Relaxed surfaces of CsLa5Ni12Ge12 (P2/c)

Miller indices refer to the conventional cell with roughly a = 32.0 Å, b = 4.2 Å, c = 8.4 Å, beta = 99.3°. A slab's termination, or an adsorbate's site, needn't be the most stable one. Unless it was free, the lattice is the bulk crystal's, which may come from another functional.

A (11-1) slab (6 Cs, 72 Ge, 30 La and 72 Ni atoms), relaxed in r2SCAN:
180
Lattice="9.3526 0 0 2.8381 31.6645 0 0 0 27.565" pbc="T T F"
Ge 1.611 14.014 8.126
Ni 8.862 3.905 8.434
Ge 1.565 4.943 8.418
Ge 1.705 7.43 8.403
La 1.429 10.741 8.424
Ge 7.223 28.324 8.443
La 8.032 25.222 8.613
Cs 1.492 0.013 8.658
Ni 5.876 13.205 8.714
Ge 8.219 21.942 8.829
Ge 8.186 19.464 8.933
Ni 5.846 8.662 8.964
Ge 7.995 12.28 9.044
La 8.054 15.935 9.087
Ni 6.589 3.746 9.24
Ge 7.959 9.652 9.169
Ni 3.009 23.456 9.22
Ge 5.268 26.898 9.246
La 7.915 6.201 9.32
Ni 3.399 3.944 9.444
Ni 3.358 13.359 9.409
Ge 5.158 24.322 9.418
Ni 3.029 18.142 9.46
Ni 9.212 27.908 9.576
Ge 11.327 28.781 9.552
Ni 3.312 8.484 9.719
La 5.221 20.829 9.737
Ge 5.169 17.263 9.786
Ni 9.784 13.449 10.018
Ni 9.761 23.226 10.016
Ni 9.826 8.53 10.119
La 5.132 10.992 10.086
Ni 9.819 18.424 10.181
Ge 8.301 2.727 10.315
Ge 5.131 14.675 10.26
Ni 1.09 3.743 10.435
Ni 6.999 23.208 10.444
La 11.627 25.658 10.378
Cs 8.498 31.651 10.416
Ge 5.175 7.441 10.731
Ni 7.018 18.414 10.686
Ni 3.935 28.131 10.671
Ni 6.732 28.163 10.72
Ge 5.137 4.513 10.808
Ni 7.163 13.568 10.9
La 2.319 15.983 10.882
Ge 2.328 22.218 10.968
Ge 2.344 19.506 11.095
Ni 7.254 8.555 11.181
Ge 2.234 12.378 11.17
Ge 2.193 9.699 11.342
Ge 2.988 2.744 11.376
La 2.426 6.135 11.457
Ni 4.418 23.303 11.47
Ni 4.421 18.481 11.69
Ge 8.678 24.444 11.671
Ge 8.687 27.36 11.68
La 8.892 20.882 11.844
Ni 10.861 28.271 11.779
Ge 8.949 14.706 11.876
Ni 6.91 3.647 12.026
Ge 8.772 17.365 11.956
La 8.834 11.099 12.054
Ni 4.036 13.556 12.131
Ge 9.053 4.614 12.158
Ge 9.059 7.473 12.158
La 5.985 25.801 12.337
Ge 5.348 29.173 12.283
Ni 3.995 8.634 12.418
Ge 6.205 22.262 12.527
Ge 6.191 19.602 12.657
Ni 10.537 23.437 12.687
Ge 6.054 12.5 12.752
La 6.056 16.074 12.824
Cs 9.305 0.24 12.922
Ge 6.053 9.736 12.889
Ge 3.335 27.437 12.939
Ni 4.444 3.69 12.997
Ni 1.363 13.606 13.039
Ni 10.583 18.486 12.961
Ni 1.691 3.721 13.091
Ge 3.234 24.533 13.171
La 6.164 6.224 13.303
Ni 7.314 28.407 13.322
Ni 1.412 8.661 13.371
Ge 9.518 29.296 13.439
Ge 3.283 17.44 13.582
La 3.287 20.981 13.596
Ni 7.909 13.624 13.675
Ni 7.908 23.475 13.729
Ni 7.961 8.698 13.836
Ni 7.96 18.549 13.89
La 3.23 11.192 13.969
Ge 3.233 14.733 13.983
Ge 6.352 2.877 14.126
Ni 8.556 3.766 14.243
Ni 5.105 23.512 14.193
La 9.706 25.949 14.262
Ge 3.283 7.64 14.394
Ni 5.154 18.567 14.526
Ni 4.826 28.452 14.474
Cs 3.726 0.268 14.643
Ge 3.182 4.736 14.626
Ni 5.286 13.687 14.604
Ni 11.425 28.483 14.568
La 9.813 16.099 14.741
Ge 9.816 22.437 14.676
Ge 9.815 19.673 14.813
Ni 5.332 8.736 14.878
Ge 9.678 12.571 14.908
Ge 9.664 9.911 15.038
Ni 2.522 23.539 15.147
La 9.884 6.372 15.228
Ge 1.168 3 15.282
Ni 2.48 18.617 15.434
Ge 6.81 24.7 15.407
Ge 6.816 27.559 15.407
La 7.035 21.074 15.511
Ni 8.959 28.526 15.539
Ge 7.098 14.808 15.609
La 6.977 11.291 15.721
Ge 6.92 17.467 15.689
Ni 5.009 3.902 15.786
Ge 7.182 4.813 15.885
Ge 7.192 7.729 15.894
Ni 2.095 13.692 15.875
Ni 2.099 8.87 16.095
La 4.091 26.038 16.108
Ge 4.324 22.474 16.223
Ge 3.529 29.429 16.189
Ge 4.283 19.795 16.395
Ni 8.615 23.618 16.384
Ge 4.172 12.667 16.47
Ge 4.189 9.955 16.597
La 4.197 16.19 16.683
Ni 8.706 18.605 16.665
Ni 9.138 4.01 16.845
Ge 10.694 24.732 16.834
Ge 10.732 27.66 16.757
Ni 2.582 4.042 16.894
Ni 8.851 13.759 16.879
Cs 7.372 0.522 17.149
Ni 8.871 8.965 17.121
Ni 5.426 28.43 17.13
La 4.242 6.515 17.187
Ge 10.738 17.498 17.305
Ge 7.569 29.446 17.25
Ni 6.05 13.749 17.383
Ni 6.043 23.643 17.446
Ni 6.108 8.947 17.549
Ni 6.085 18.724 17.547
La 10.737 21.181 17.479
La 1.295 11.344 17.828
Ge 1.347 14.91 17.779
Ni 3.204 23.689 17.846
Ge 4.542 3.392 18.013
Ni 6.657 4.265 17.989
Ge 1.359 7.851 18.147
Ni 3.488 14.032 18.105
Ni 3.118 28.229 18.121
Ni 3.159 18.814 18.156
La 7.954 25.972 18.245
Ge 1.249 5.275 18.319
Ni 3.508 8.717 18.345
Ni 9.28 28.427 18.325
Ge 7.91 22.521 18.395
La 7.816 16.238 18.478
Ge 7.875 19.893 18.521
Ge 7.684 12.709 18.632
Ni 10.023 23.511 18.601
Ge 7.65 10.231 18.736
Cs 2.186 0.495 18.907
Ni 9.993 18.968 18.851
La 7.837 6.951 18.952
Ge 8.646 3.849 19.122
La 5.088 21.432 19.141
Ge 4.952 27.23 19.147
Ni 7.008 28.268 19.131
Ge 4.811 24.743 19.162
Ge 4.906 18.159 19.439
